Relaxed crystal structures

YInSe3 (R3m), relaxed in rev-vdW-DF2:
{"group": "R3m", "cell": {"a": 4.15, "c": 28.909}, "sites": [["Y", "3a", 0, 0, 0], ["In", "3a", 0, 0, 0.187], ["Se", "3a", 0, 0, 0.2758], ["Se", "3a", 0, 0, 0.4802], ["Se", "3a", 0, 0, 0.7163]]}

GeSiSe3 (C2/m), relaxed in rev-vdW-DF2:
{"group": "C2/m", "cell": {"a": 11.971, "b": 3.667, "c": 11.377, "beta": 90.8}, "sites": [["Ge", "4i", 0.1011, 0, 0.1175], ["Si", "4i", 0.3942, 0, 0.2966], ["Se", "4i", 0.1482, 0, 0.5828], ["Se", "4i", 0.3159, 0, 0.1141], ["Se", "4i", 0.4114, 0, 0.7185]]}

GeSiSe3 (P21/c), relaxed in rev-vdW-DF2:
{"group": "P2_1/c", "cell": {"a": 7.399, "b": 10.672, "c": 6.949, "beta": 106.35}, "sites": [["Ge", "4e", 0.6117, 0.9465, 0.2751], ["Si", "4e", 0.1802, 0.7799, 1.0005], ["Se", "4e", -0.0265, 0.7786, 0.6789], ["Se", "4e", 0.2724, -0.0143, 0.0629], ["Se", "4e", 0.4531, 0.6674, 1.0877]]}

InGeSe3 (P-31m), relaxed in rev-vdW-DF2:
{"group": "P-31m", "cell": {"a": 6.65, "c": 6.753}, "sites": [["In", "2c", "1/3", "2/3", 0], ["Ge", "2e", 0, 0, 0.1771], ["Se", "6k", 0.3476, 0, 0.2675]]}

InSiSe3 (P-31m), relaxed in rev-vdW-DF2:
{"group": "P-31m", "cell": {"a": 6.561, "c": 6.734}, "sites": [["In", "2c", "1/3", "2/3", 0], ["Si", "2e", 0, 0, 0.1703], ["Se", "6k", 0.3368, 0, 0.2669]]}

InSiSe3 (R-3), relaxed in rev-vdW-DF2:
{"group": "R-3", "cell": {"a": 6.562, "c": 20.197}, "sites": [["In", "6c", 0, 0, 0.3331], ["Si", "6c", 0, 0, 0.0569], ["Se", "18f", 0.337, -0.0003, 0.0888]]}
